Relaxed point defects in Pt9Zn2Sb (P4/mmm)

Each is one defect in a periodic cell, named by the atoms that it adds and removes. Nearby atoms may have rearranged, and its site needn't be the most stable one. Unless it was free, the lattice is the bulk crystal's, which may come from another functional.

One interstitial C atom (CPt45Sb5Zn10), relaxed in r2SCAN with the lattice free:
61
Lattice="7.9088 -3.9544 0 3.9544 7.9088 0 0 0 11.9155" pbc="T T T"
Pt 3.955 -1.978 2.079
Pt 7.893 -1.992 2.079
Pt 1.97 -0.008 2.068
Pt 5.931 -0.016 2.079
Pt 9.866 -0.016 2.061
Pt 3.955 1.957 2.061
Pt 7.901 1.969 2.068
Pt 5.937 3.954 2.061
Pt 9.872 3.954 2.079
Pt 3.939 5.936 2.061
Pt 3.947 3.946 3.926
Zn 5.924 -1.985 4.039
Pt 3.959 -0.018 3.997
Pt 7.892 -0.02 3.997
Zn 1.936 1.92 4.019
Zn 5.973 1.935 4.019
Zn 9.83 2.003 4.019
Pt 7.911 3.958 3.997
Pt 11.844 3.956 3.997
Zn 5.958 5.972 4.019
Pt 3.967 -1.977 5.944
Pt 7.881 -1.994 5.944
Pt 1.97 -0.008 5.944
Pt 5.933 -0.028 5.944
Pt 9.81 -0.027 5.944
Pt 3.966 1.9 5.944
Pt 7.901 1.969 5.944
C 3.947 3.946 5.944
Pt 5.993 3.965 5.944
Pt 9.87 3.966 5.944
Pt 3.928 5.993 5.944
Zn 5.924 -1.985 7.849
Pt 3.959 -0.018 7.891
Pt 7.892 -0.02 7.891
Zn 1.936 1.92 7.869
Zn 5.973 1.935 7.869
Zn 9.83 2.003 7.869
Pt 7.911 3.958 7.891
Pt 11.844 3.956 7.891
Zn 5.958 5.972 7.869
Pt 3.947 3.946 7.963
Pt 3.955 -1.978 9.81
Pt 7.893 -1.992 9.81
Pt 1.97 -0.008 9.82
Pt 5.931 -0.016 9.81
Pt 9.866 -0.016 9.827
Pt 3.955 1.957 9.827
Pt 7.901 1.969 9.82
Pt 5.937 3.954 9.827
Pt 9.872 3.954 9.81
Pt 3.939 5.936 9.827
Sb 5.924 -1.985 11.902
Pt 3.958 -0.015 11.902
Pt 7.895 -0.019 11.902
Sb 1.969 1.966 11.902
Sb 5.927 1.968 11.902
Sb 9.876 1.97 11.902
Pt 3.947 3.946 11.902
Pt 7.908 3.957 11.902
Pt 11.845 3.953 11.902
Sb 5.925 5.926 11.902

One interstitial N atom (NPt72Sb8Zn16), relaxed in r2SCAN with the lattice free:
97
Lattice="7.8777 -7.8809 -0.0244 0.0296 7.874 -11.9185 15.8393 15.7727 -23.8601" pbc="T T T"
Pt 21.768 15.716 -33.7
Pt 19.85 17.726 -33.674
Pt 17.828 19.649 -33.701
Pt 15.896 21.669 -33.659
Pt 19.793 15.77 -31.763
Pt 15.862 19.7 -31.753
Zn 21.761 13.797 -31.729
Zn 17.828 17.735 -31.727
Pt 21.79 11.856 -29.813
Pt 19.788 13.81 -29.836
Pt 17.818 15.763 -29.836
Pt 15.86 17.734 -29.833
Pt 19.793 11.906 -27.865
Zn 17.811 13.811 -27.936
Pt 15.841 15.763 -27.908
Zn 13.95 17.733 -27.876
Pt 19.739 9.856 -26.024
Pt 17.801 11.866 -25.976
Pt 15.795 13.794 -26.004
Pt 13.87 15.793 -25.968
Pt 19.758 7.9 -23.884
Sb 21.752 9.834 -23.936
Sb 17.799 9.857 -23.887
Pt 15.816 11.846 -23.876
Pt 19.803 11.757 -23.892
Sb 17.813 13.78 -23.901
Pt 8.021 15.733 -23.869
Pt 15.86 15.729 -23.875
Sb 13.855 13.801 -23.847
Pt 13.91 7.812 -21.882
Pt 17.806 7.923 -21.756
Pt 11.971 9.841 -21.761
Pt 15.797 9.858 -21.785
Pt 9.933 11.815 -21.805
Pt 11.856 13.801 -21.759
Pt 13.862 11.871 -21.742
Pt 8.004 13.789 -21.74
Pt 12.012 7.741 -19.999
Zn 9.705 10.021 -19.952
Pt 15.822 7.894 -19.859
Zn 13.881 5.878 -19.826
Zn 17.797 5.905 -19.806
Zn 13.888 9.88 -19.816
Pt 7.91 11.848 -19.824
Pt 11.908 11.844 -19.815
N 10.887 8.871 -18.9
Pt 13.829 3.948 -17.919
Pt 17.794 3.961 -17.894
Pt 11.849 5.907 -17.934
Pt 15.803 5.925 -17.918
Pt 13.846 7.911 -17.935
Pt 7.915 9.839 -17.868
Pt 9.78 7.76 -17.768
Pt 11.99 9.978 -17.764
Pt 11.866 3.941 -15.991
Pt 15.806 3.946 -15.995
Zn 9.898 5.838 -15.957
Zn 13.827 5.926 -16.04
Pt 11.875 7.88 -15.976
Zn 5.937 9.849 -15.991
Zn 9.872 9.883 -15.977
Pt 7.846 7.868 -15.925
Pt 11.825 1.971 -14.09
Pt 15.825 1.981 -14.058
Pt 13.834 3.922 -14.084
Pt 7.891 5.9 -14.054
Pt 9.894 7.862 -14.081
Pt 9.899 3.947 -14.027
Pt 11.899 5.914 -14.049
Pt 5.934 7.917 -13.979
Pt 11.795 0.062 -11.966
Sb 13.855 1.966 -11.975
Pt 11.899 3.917 -11.959
Sb 5.937 5.911 -11.953
Sb 9.917 5.908 -11.99
Sb 9.864 1.984 -11.888
Pt 7.884 3.971 -11.942
Pt 7.833 1.953 -9.887
Pt 3.942 5.851 -9.941
Pt 9.884 -0.009 -9.846
Pt 5.939 3.964 -9.825
Zn 9.856 -2.011 -7.905
Pt 7.883 -0.031 -7.897
Zn 5.945 1.964 -7.865
Pt 3.956 3.938 -7.917
Pt 7.863 -2.003 -5.954
Pt 5.911 0 -5.975
Pt 3.957 1.971 -5.976
Pt 1.989 3.933 -5.973
Zn 5.904 -1.957 -4.062
Zn 1.985 1.963 -4.086
Pt 7.913 -3.963 -4.045
Pt 3.953 -0.005 -4.039
Pt 7.94 -5.922 -2.108
Pt 5.924 -3.976 -2.136
Pt 3.972 -1.955 -2.057
Pt 1.972 -0.032 -2.144

One interstitial He atom (HePt72Sb8Zn16), relaxed in r2SCAN with the lattice free:
97
Lattice="-7.8997 -7.8997 0 7.8997 -0.0001 -11.8981 15.7995 -15.7995 -23.796" pbc="T T T"
Pt 15.825 -21.736 -33.557
Pt 17.776 -19.785 -33.557
Pt 19.754 -17.786 -33.601
Pt 21.725 -15.814 -33.601
Zn 13.781 -21.736 -31.679
Pt 15.776 -19.736 -31.679
Zn 17.776 -17.741 -31.679
Pt 19.755 -15.815 -31.672
Pt 11.857 -21.737 -29.754
Pt 17.777 -15.817 -29.754
Pt 13.818 -19.745 -29.737
Pt 15.785 -17.778 -29.737
Zn 13.827 -17.787 -27.88
Pt 11.828 -19.786 -27.83
Pt 15.826 -15.789 -27.83
Zn 17.777 -13.837 -27.841
Pt 9.877 -19.739 -25.886
Pt 11.887 -17.803 -25.946
Pt 13.843 -15.847 -25.946
Pt 15.779 -13.838 -25.886
Sb 13.828 -17.788 -23.858
Sb 9.876 -21.736 -23.839
Pt 11.869 -15.829 -23.78
Pt 15.801 -11.862 -23.805
Pt 11.867 -11.846 -23.78
Pt 15.785 -7.928 -23.78
Sb 9.877 -17.821 -23.688
Sb 13.861 -13.838 -23.688
Pt 7.899 -17.785 -21.704
Pt 9.877 -15.788 -21.69
Pt 7.925 -13.837 -21.689
Pt 11.828 -13.837 -21.69
Pt 9.877 -11.885 -21.689
Pt 13.825 -11.859 -21.704
Pt 11.853 -9.888 -21.703
Pt 13.827 -7.914 -21.703
Pt 7.898 -15.816 -19.774
Zn 5.97 -13.837 -19.78
Pt 7.898 -11.858 -19.774
Pt 11.855 -11.858 -19.774
Zn 9.877 -9.93 -19.78
Pt 11.877 -7.937 -19.78
Zn 5.926 -17.786 -19.739
Zn 9.877 -13.837 -19.717
Pt 4.066 -13.838 -17.912
Pt 7.897 -13.837 -17.856
Pt 9.877 -11.857 -17.856
Pt 9.877 -8.026 -17.912
Pt 3.968 -17.795 -17.838
Pt 5.935 -15.827 -17.838
Pt 5.935 -11.846 -17.838
Pt 7.886 -9.896 -17.838
Zn 9.871 -5.932 -16.584
Zn 5.92 -13.837 -15.96
Zn 5.927 -9.887 -15.981
Zn 9.877 -9.88 -15.96
Pt 3.917 -15.777 -15.893
Pt 3.917 -11.897 -15.895
Pt 7.926 -11.886 -15.933
Pt 7.937 -7.877 -15.895
He 1.985 -13.845 -14.854
Pt 5.943 -11.828 -14.048
Pt 3.985 -9.872 -14.048
Pt 7.868 -9.903 -14.048
Pt 5.912 -7.946 -14.048
Pt 1.977 -16.002 -13.867
Pt 4.142 -13.837 -13.867
Pt 1.978 -11.678 -13.87
Pt 7.717 -5.938 -13.87
Sb 1.978 -13.837 -12.029
Sb 5.927 -9.887 -11.96
Pt 3.952 -7.913 -11.908
Pt 3.953 -3.962 -11.907
Pt 7.887 -3.948 -11.882
Pt 7.901 -0.013 -11.907
Sb 1.978 -9.853 -11.792
Sb 5.893 -5.938 -11.792
Pt 0 -9.888 -9.806
Pt 1.977 -7.889 -9.763
Pt 3.929 -5.937 -9.763
Pt 5.928 -3.96 -9.806
Pt -0.023 -7.938 -7.882
Pt 3.978 -3.937 -7.882
Zn -1.972 -9.887 -7.841
Zn 1.977 -5.937 -7.785
Pt -0.115 -5.938 -6.018
Pt 1.977 -3.845 -6.018
Pt -3.931 -9.878 -5.941
Pt -1.982 -7.929 -5.941
Zn -1.966 -5.938 -4.063
Zn 1.977 -1.994 -4.063
Pt -3.971 -7.889 -4.034
Pt 0.037 -3.998 -3.998
Pt -5.922 -7.935 -2.09
Pt -3.924 -5.938 -2.09
Pt -1.988 -3.93 -2.15
Pt -0.03 -1.973 -2.15

One interstitial Cl atom (ClPt72Sb8Zn16), relaxed in r2SCAN with the lattice free:
97
Lattice="-7.9293 -7.9177 0.0072 7.9189 0 11.9551 -15.8379 15.8353 -23.9102" pbc="T T T"
Pt -21.772 7.851 -21.774
Pt -15.859 13.877 -21.763
Pt -19.926 9.899 -21.685
Pt -17.802 11.911 -21.75
Pt -19.795 7.855 -19.867
Zn -17.708 9.899 -19.858
Pt -15.796 11.886 -19.859
Zn -13.832 13.836 -19.838
Pt -17.785 7.914 -17.959
Pt -19.791 5.927 -17.923
Pt -15.8 9.899 -17.921
Pt -13.838 11.885 -17.927
Zn -17.818 5.995 -16.126
Zn -13.828 9.899 -16.075
Pt -15.824 7.937 -15.99
Pt -11.863 11.876 -15.987
Pt -15.569 5.991 -14.057
Pt -13.855 8.187 -14.063
Pt -11.663 9.899 -14.077
Pt -9.915 12.341 -14.07
Pt -16.948 1.981 -13.758
Pt -15.782 3.949 -11.968
Pt -15.83 7.911 -11.96
Pt -11.872 7.94 -11.994
Pt -11.872 11.859 -11.994
Sb -13.848 5.937 -11.892
Sb -9.848 5.937 -11.857
Sb -13.77 1.981 -11.711
Sb -10.031 9.899 -11.469
Pt -11.822 5.918 -9.863
Pt -13.844 -0.054 -9.832
Pt -11.893 1.981 -9.783
Pt -9.871 3.884 -9.814
Pt -13.844 4.017 -9.832
Pt -7.94 5.921 -9.808
Pt -9.883 7.887 -9.795
Pt -7.868 9.899 -9.819
Pt -11.877 -0.009 -7.904
Zn -9.879 1.981 -7.854
Pt -11.877 3.972 -7.904
Pt -7.905 3.955 -7.9
Zn -9.9 5.91 -7.864
Zn -5.913 5.963 -7.883
Pt -7.877 7.912 -7.904
Zn -5.933 9.899 -7.862
Pt -11.872 -1.964 -5.968
Pt -9.91 0.011 -5.999
Pt -7.917 1.981 -5.961
Pt -9.91 3.952 -5.999
Pt -5.938 4.032 -5.997
Pt -7.921 5.967 -6.01
Pt -5.919 7.913 -5.972
Pt -3.979 9.899 -6.001
Zn -5.585 1.981 -4.544
Zn -9.899 -2.033 -4.171
Zn -9.976 1.981 -4.221
Pt -7.99 -0.128 -4.071
Pt -7.99 4.091 -4.071
Zn -5.931 5.954 -4.12
Pt -3.917 3.969 -4.048
Pt -3.944 7.922 -4.032
Cl -6.974 1.981 -2.728
Pt -7.65 -2.028 -2.102
Pt -5.808 0.071 -2.058
Pt -3.689 1.981 -2.092
Pt -5.808 3.891 -2.058
Pt -1.959 4.205 -2.126
Pt -4.209 5.955 -2.112
Pt -1.996 7.457 -2.115
Pt -7.911 -3.948 -0.005
Pt -7.863 0.014 -0.013
Pt -3.866 0.007 -0.007
Pt -3.866 3.956 -0.007
Sb -5.938 -5.936 0.056
Sb -5.929 -1.974 0.063
Sb -1.929 -1.974 0.098
Sb -1.923 1.981 0.054
Pt -5.934 -3.888 2.136
Pt -3.903 -1.955 2.092
Pt -1.952 0.079 2.141
Pt 0.1 1.981 2.122
Pt -3.957 -3.892 4.044
Zn -1.981 -1.947 4.091
Pt 0.014 0.008 4.055
Zn 1.965 1.981 4.144
Pt -3.799 -5.936 5.808
Pt -0.002 -2.004 5.945
Pt -1.947 -3.951 5.951
Pt 1.981 -0.07 5.958
Zn -1.982 -5.936 7.837
Zn 1.988 -1.992 7.835
Pt 0.014 -3.974 7.92
Pt 4.002 -0.006 7.907
Pt 1.983 -4.224 9.847
Pt 3.71 -1.992 9.843
Pt 5.96 -0.242 9.829
Pt -0.25 -5.936 9.858

One interstitial P atom (PPt72Sb8Zn16), relaxed in r2SCAN with the lattice free:
97
Lattice="7.8796 -7.8879 -0.0032 7.8643 -0.0108 12.0507 -15.7362 -15.7618 -24.082" pbc="T T T"
Pt -7.384 -21.637 -21.943
Pt -9.839 -20.158 -21.947
Pt -11.394 -17.773 -21.947
Pt -7.935 -19.703 -19.998
Pt -11.826 -15.879 -19.986
Zn -5.958 -21.707 -19.776
Zn -9.878 -17.768 -19.821
Pt -11.794 -13.812 -18.059
Pt -5.904 -19.722 -18.035
Pt -7.867 -17.734 -18.048
Pt -9.844 -15.798 -18.045
Zn -5.906 -17.741 -16.161
Zn -9.843 -13.802 -16.158
Pt -3.926 -19.739 -16.101
Pt -7.873 -15.778 -16.108
Pt -1.959 -19.64 -14.172
Pt -4.004 -17.756 -14.212
Pt -5.903 -15.731 -14.195
Pt -7.956 -13.799 -14.183
Sb -5.963 -13.833 -12.265
Sb -5.891 -17.817 -12.184
Sb -1.993 -17.761 -12.175
Sb -1.949 -21.678 -12.142
Pt -0.005 -19.703 -11.976
Pt -3.943 -15.858 -12.017
Pt -0.003 -15.78 -11.963
P -4.11 -12.045 -10.042
Pt -0.601 -17.677 -9.905
Pt -2.046 -15.261 -9.919
Pt -4.629 -14.194 -9.893
Pt 0.486 -13.842 -9.925
Pt -1.838 -12.367 -9.912
Pt -6.164 -11.159 -9.866
Pt -3.42 -9.779 -9.925
Pt -5.902 -8.328 -9.902
Pt -0.025 -15.765 -7.991
Pt 0.023 -11.864 -7.964
Pt -3.924 -7.894 -7.978
Zn -1.947 -13.837 -7.76
Zn 1.974 -13.824 -7.814
Pt -3.921 -11.782 -7.845
Zn -1.951 -9.838 -7.763
Zn 1.967 -17.671 -7.726
Pt 1.966 -15.742 -5.981
Pt -0.01 -13.818 -5.975
Pt 1.968 -11.877 -5.988
Pt -1.949 -11.825 -5.96
Pt 0.019 -9.871 -6
Pt -1.964 -7.896 -5.993
Pt -3.922 -5.929 -6.01
Pt 3.93 -17.723 -5.927
Zn 1.97 -13.807 -4.081
Pt 3.915 -11.886 -4.066
Zn -1.961 -9.865 -4.105
Zn 1.946 -9.873 -4.116
Pt 0.003 -7.892 -4.072
Zn -1.979 -5.927 -4.104
Pt 3.942 -15.741 -4.049
Pt 0.008 -11.84 -4.047
Pt 3.883 -9.821 -2.265
Pt 5.953 -11.763 -2.248
Pt -0.054 -5.925 -2.162
Pt 5.909 -15.866 -2.143
Pt 4.006 -13.813 -2.059
Pt 1.958 -11.879 -2.096
Pt 0.043 -9.854 -2.137
Pt 1.974 -7.8 -2.136
Sb 5.951 -13.876 -0.196
Pt 4.082 -11.651 -0.19
Sb 1.951 -9.788 -0.211
Sb 6.026 -9.797 -0.19
Sb 1.996 -5.94 -0.104
Pt 7.88 -11.876 0.045
Pt 3.962 -7.915 0.063
Pt 7.901 -7.861 0.09
Pt 3.936 -3.964 0.078
Pt 7.367 -9.923 2.142
Pt 5.925 -7.42 2.121
Pt 1.866 -0.678 2.133
Pt 3.513 -5.943 2.151
Pt 1.955 -3.58 2.153
Pt 7.861 -7.909 4.048
Pt 3.929 -3.974 4.077
Zn 5.894 -5.932 4.232
Zn 9.838 -9.938 4.275
Pt 9.825 -7.91 6.049
Pt 7.834 -5.932 6.045
Pt 11.781 -9.901 6.09
Pt 5.885 -3.951 6.071
Zn 9.84 -5.931 7.915
Zn 5.908 -1.974 7.917
Pt 11.802 -7.856 7.955
Pt 7.9 -3.954 7.956
Pt 13.783 -7.959 9.892
Pt 11.898 -5.932 9.933
Pt 9.844 -4.055 9.911
Pt 7.958 -1.99 9.917

One interstitial S atom (Pt72SSb8Zn16), relaxed in r2SCAN with the lattice free:
97
Lattice="-7.9179 -7.8879 0.0272 7.8773 0 11.9715 -15.7546 15.7758 -23.943" pbc="T T T"
Pt -21.688 7.81 -21.794
Pt -17.73 11.851 -21.75
Pt -15.795 13.818 -21.803
Pt -19.846 9.862 -21.701
Pt -19.717 7.815 -19.875
Zn -17.616 9.862 -19.867
Pt -15.722 11.853 -19.873
Zn -13.769 13.792 -19.846
Pt -17.701 7.865 -17.971
Pt -19.705 5.893 -17.929
Pt -15.728 9.862 -17.939
Pt -13.779 11.848 -17.947
Zn -17.709 5.913 -16.148
Zn -13.776 9.862 -16.113
Pt -15.764 7.888 -15.986
Pt -11.821 11.838 -15.988
Pt -15.401 5.917 -14.064
Pt -13.832 8.233 -14.068
Pt -11.609 9.862 -14.072
Pt -9.863 12.336 -14.063
Pt -16.88 1.974 -13.772
Pt -15.729 3.934 -11.992
Pt -15.79 7.877 -11.985
Pt -11.835 7.906 -12.006
Pt -11.835 11.817 -12.006
Sb -13.81 5.916 -11.846
Sb -9.827 5.919 -11.829
Sb -13.771 1.974 -11.749
Sb -9.998 9.862 -11.482
Pt -11.773 5.888 -9.855
Pt -13.807 -0.05 -9.821
Pt -11.874 1.974 -9.817
Pt -9.843 3.863 -9.832
Pt -13.807 3.998 -9.821
Pt -7.918 5.906 -9.831
Pt -9.853 7.873 -9.779
Pt -7.836 9.862 -9.843
Pt -11.844 0.002 -7.9
Zn -9.859 1.974 -7.856
Pt -11.844 3.946 -7.9
Pt -7.868 3.948 -7.912
Zn -9.854 5.872 -7.852
Zn -5.892 5.932 -7.874
Pt -7.845 7.871 -7.902
Zn -5.911 9.862 -7.879
Pt -11.828 -1.945 -5.957
Pt -9.871 0.03 -5.978
Pt -7.874 1.974 -6.014
Pt -9.871 3.918 -5.978
Pt -5.883 3.974 -5.994
Pt -7.885 5.897 -5.971
Pt -5.902 7.875 -5.976
Pt -3.973 9.862 -6.01
Zn -5.402 1.974 -4.418
Zn -9.831 -1.965 -4.177
Zn -10.01 1.974 -4.201
Zn -5.905 5.917 -4.154
Pt -7.905 0.024 -4.036
Pt -7.905 3.924 -4.036
Pt -3.857 4.008 -4.039
Pt -3.944 7.886 -4.016
S -7.103 1.974 -2.882
Pt -7.524 -1.969 -2.093
Pt -5.795 0.28 -2.073
Pt -3.515 1.974 -2.115
Pt -5.795 3.668 -2.073
Pt -1.937 4.33 -2.113
Pt -4.319 5.944 -2.08
Pt -1.986 7.388 -2.091
Pt -7.913 -3.929 -0.014
Pt -7.851 0.014 -0.02
Pt -3.905 0.001 -0.037
Pt -3.905 3.947 -0.037
Sb -5.947 -5.914 0.103
Sb -5.932 -1.968 0.126
Sb -1.95 -1.971 0.142
Sb -1.935 1.974 0.107
Pt -5.934 -3.862 2.149
Pt -3.896 -1.94 2.117
Pt -1.966 0.085 2.14
Pt 0.094 1.974 2.128
Pt -3.962 -3.867 4.068
Zn -1.977 -1.924 4.12
Pt 0.01 0 4.059
Zn 1.96 1.974 4.135
Pt -3.8 -5.914 5.816
Pt -1.946 -3.917 5.972
Pt -0.007 -1.949 6
Pt 1.994 -0.026 5.978
Zn -1.979 -5.914 7.799
Zn 1.973 -1.969 7.818
Pt 4.02 -0.06 7.933
Pt -0.009 -3.94 7.957
Pt -0.391 -5.914 9.882
Pt 1.923 -4.285 9.875
Pt 3.558 -1.996 9.891
Pt 5.94 -0.382 9.859

One interstitial O atom (OPt72Sb8Zn16), relaxed in r2SCAN with the lattice free:
97
Lattice="7.8833 -7.8833 -0.0264 0.0291 7.8732 -11.928 15.844 15.7654 -23.8825" pbc="T T T"
Pt 23.719 15.778 -35.82
Pt 17.835 19.695 -33.758
Pt 21.782 15.738 -33.715
Pt 19.86 17.716 -33.649
Pt 15.859 21.698 -33.562
Pt 19.812 15.729 -31.778
Pt 15.919 19.622 -31.783
Zn 21.762 13.78 -31.743
Zn 17.829 17.712 -31.746
Pt 19.802 13.768 -29.875
Pt 17.818 15.741 -29.869
Pt 13.912 19.663 -29.9
Pt 15.857 17.694 -29.838
Pt 19.879 11.809 -28.005
Zn 17.814 13.824 -28.011
Zn 13.881 17.712 -27.951
Pt 15.855 15.725 -27.91
Pt 17.969 11.933 -26.211
Pt 19.756 9.853 -26.02
Pt 13.872 15.739 -26
Pt 15.894 13.789 -25.945
O 16.747 10.892 -24.933
Pt 19.75 7.889 -23.917
Sb 21.731 9.884 -23.919
Pt 19.723 11.841 -23.948
Sb 13.752 13.887 -23.897
Sb 13.8 9.85 -23.811
Pt 15.576 12.063 -23.689
Sb 17.89 9.749 -23.614
Pt 13.849 7.849 -21.771
Pt 11.866 9.832 -21.778
Pt 15.817 9.833 -21.83
Pt 9.895 11.811 -21.757
Pt 7.922 13.773 -21.763
Pt 11.891 13.769 -21.76
Pt 17.797 7.809 -21.721
Pt 13.815 11.81 -21.634
Pt 15.8 7.865 -19.851
Zn 13.846 5.891 -19.809
Zn 17.779 5.873 -19.805
Pt 11.879 7.858 -19.85
Zn 9.899 9.837 -19.802
Zn 13.856 9.805 -19.809
Pt 7.929 11.808 -19.825
Pt 11.837 11.796 -19.823
Pt 11.885 5.891 -17.904
Pt 15.813 5.89 -17.917
Pt 9.912 7.852 -17.921
Pt 13.846 7.852 -17.904
Pt 7.939 9.836 -17.888
Pt 11.885 9.825 -17.921
Pt 5.963 11.808 -17.891
Pt 9.901 11.797 -17.888
Pt 7.917 7.77 -16.051
Zn 5.903 9.835 -16.057
Pt 11.885 3.911 -15.982
Pt 15.808 3.929 -15.989
Zn 9.898 5.885 -16.023
Zn 13.862 5.875 -15.986
Pt 11.866 7.871 -15.978
Zn 9.921 9.815 -16.032
Pt 15.677 1.797 -14.283
Pt 11.852 1.935 -14.056
Pt 9.895 3.918 -14.087
Pt 11.871 5.894 -14.072
Pt 5.921 7.807 -14.12
Pt 9.873 7.893 -14.066
Pt 13.821 3.872 -14.017
Pt 7.927 5.879 -14.045
Pt 15.769 0.043 -12.02
Sb 9.876 1.958 -11.97
Sb 5.941 5.893 -11.951
Sb 9.842 5.918 -11.965
Pt 7.926 3.908 -11.948
Pt 11.822 3.96 -11.937
Sb 1.974 5.947 -11.856
Pt 3.99 7.844 -11.949
Pt 9.876 -0.003 -9.85
Pt 7.897 1.969 -9.829
Pt 5.935 3.941 -9.835
Pt 3.975 5.898 -9.816
Zn 9.903 -1.993 -7.881
Pt 7.911 0.027 -7.895
Zn 5.952 1.968 -7.85
Pt 3.96 3.947 -7.897
Pt 7.918 -2.02 -6.044
Pt 5.929 -0.026 -5.993
Pt 3.956 1.958 -5.987
Pt 2.003 3.919 -5.956
Pt 7.893 -3.961 -4.069
Zn 5.953 -2.021 -4.133
Pt 3.937 -0.005 -4.072
Zn 1.983 1.949 -4.077
Pt 7.887 -5.934 -2.159
Pt 3.998 -1.96 -2.192
Pt 5.926 -3.965 -2.117
Pt 1.987 -0.008 -2.102

One interstitial H atom (HPt72Sb8Zn16), relaxed in r2SCAN with the lattice free:
97
Lattice="7.8781 -7.8781 0 7.8784 0.0002 -11.9062 15.7569 15.7569 -23.8126" pbc="T T T"
Pt 29.544 7.774 -33.625
Pt 27.679 9.848 -33.62
Pt 25.612 11.712 -33.622
Pt 23.745 13.78 -33.628
Pt 27.568 7.877 -31.704
Zn 25.61 9.847 -31.656
Pt 23.641 11.806 -31.705
Zn 21.665 13.778 -31.658
Pt 27.57 5.904 -29.771
Pt 25.606 7.878 -29.771
Pt 23.641 9.844 -29.771
Pt 21.668 11.81 -29.771
Zn 25.61 5.908 -27.886
Zn 21.672 9.847 -27.887
Pt 23.64 7.878 -27.841
Pt 19.703 11.815 -27.84
Pt 23.539 5.909 -25.923
Pt 21.672 7.979 -25.923
Pt 19.603 9.847 -25.921
Pt 17.734 11.921 -25.921
Sb 21.671 5.907 -23.813
Pt 15.762 7.877 -23.812
Pt 19.701 7.878 -23.818
Pt 23.641 7.878 -23.825
Sb 17.733 9.847 -23.823
Pt 15.761 11.816 -23.818
Pt 21.672 -0.103 -21.713
Pt 19.808 1.97 -21.717
Pt 17.733 3.838 -21.712
Pt 21.671 4.037 -21.715
Pt 15.864 5.909 -21.712
Pt 19.597 5.906 -21.715
Pt 17.731 7.979 -21.714
Pt 15.661 9.846 -21.714
Pt 19.712 -0.001 -19.799
Zn 17.742 1.973 -19.752
Pt 15.762 3.949 -19.798
Pt 19.703 3.937 -19.796
Pt 15.762 7.878 -19.795
Zn 13.793 5.908 -19.75
Zn 17.732 5.908 -19.75
Zn 13.793 9.846 -19.749
Pt 17.771 -0.007 -17.865
Pt 15.769 2.009 -17.865
Pt 13.789 3.946 -17.864
Pt 17.736 3.948 -17.866
Pt 11.831 5.904 -17.865
Pt 15.762 5.912 -17.866
Pt 13.796 7.877 -17.865
Pt 11.83 9.85 -17.865
Zn 17.741 -1.977 -15.978
Zn 13.785 1.974 -15.979
Zn 17.74 1.975 -15.978
Zn 13.793 5.908 -15.98
Pt 15.769 -0.007 -15.903
Pt 11.823 3.938 -15.933
Pt 15.763 3.95 -15.932
Pt 11.834 7.877 -15.931
Pt 15.659 -1.976 -14.009
Pt 13.788 0.103 -14.011
Pt 11.718 1.97 -14.013
Pt 15.866 1.974 -14.011
Pt 13.792 3.839 -14.017
Pt 9.854 4.038 -14.016
Pt 11.928 5.906 -14.014
Pt 9.859 7.773 -14.009
Sb 13.793 -5.91 -11.904
Sb 13.792 -1.971 -11.917
Pt 11.823 -0.004 -11.912
Sb 9.854 1.969 -11.907
Sb 13.793 1.968 -11.92
Pt 7.887 3.938 -11.912
Pt 11.823 3.939 -11.912
Sb 9.854 5.907 -11.914
Pt 13.791 -3.835 -9.811
Pt 11.723 -1.971 -9.808
Pt 9.859 0.103 -9.814
Pt 7.78 1.973 -9.812
Pt 11.823 -3.94 -7.89
Pt 7.89 -0.008 -7.921
Zn 9.86 -1.98 -7.846
Zn 5.908 1.976 -7.845
Pt 11.815 -5.906 -5.959
Pt 9.858 -3.948 -5.959
Pt 7.89 -2.01 -5.959
Pt 5.874 -0.008 -5.959
H 7.796 0.087 -5.959
Zn 9.853 -5.91 -4.074
Zn 5.91 -1.981 -4.072
Pt 7.884 -3.951 -4.025
Pt 3.934 -0.001 -4.026
Pt 7.986 -5.911 -2.11
Pt 5.913 -4.047 -2.106
Pt 4.045 -1.972 -2.111
Pt 1.974 -0.103 -2.111
Pt 3.944 -3.94 -0.006
Sb 1.976 -1.971 -0.004
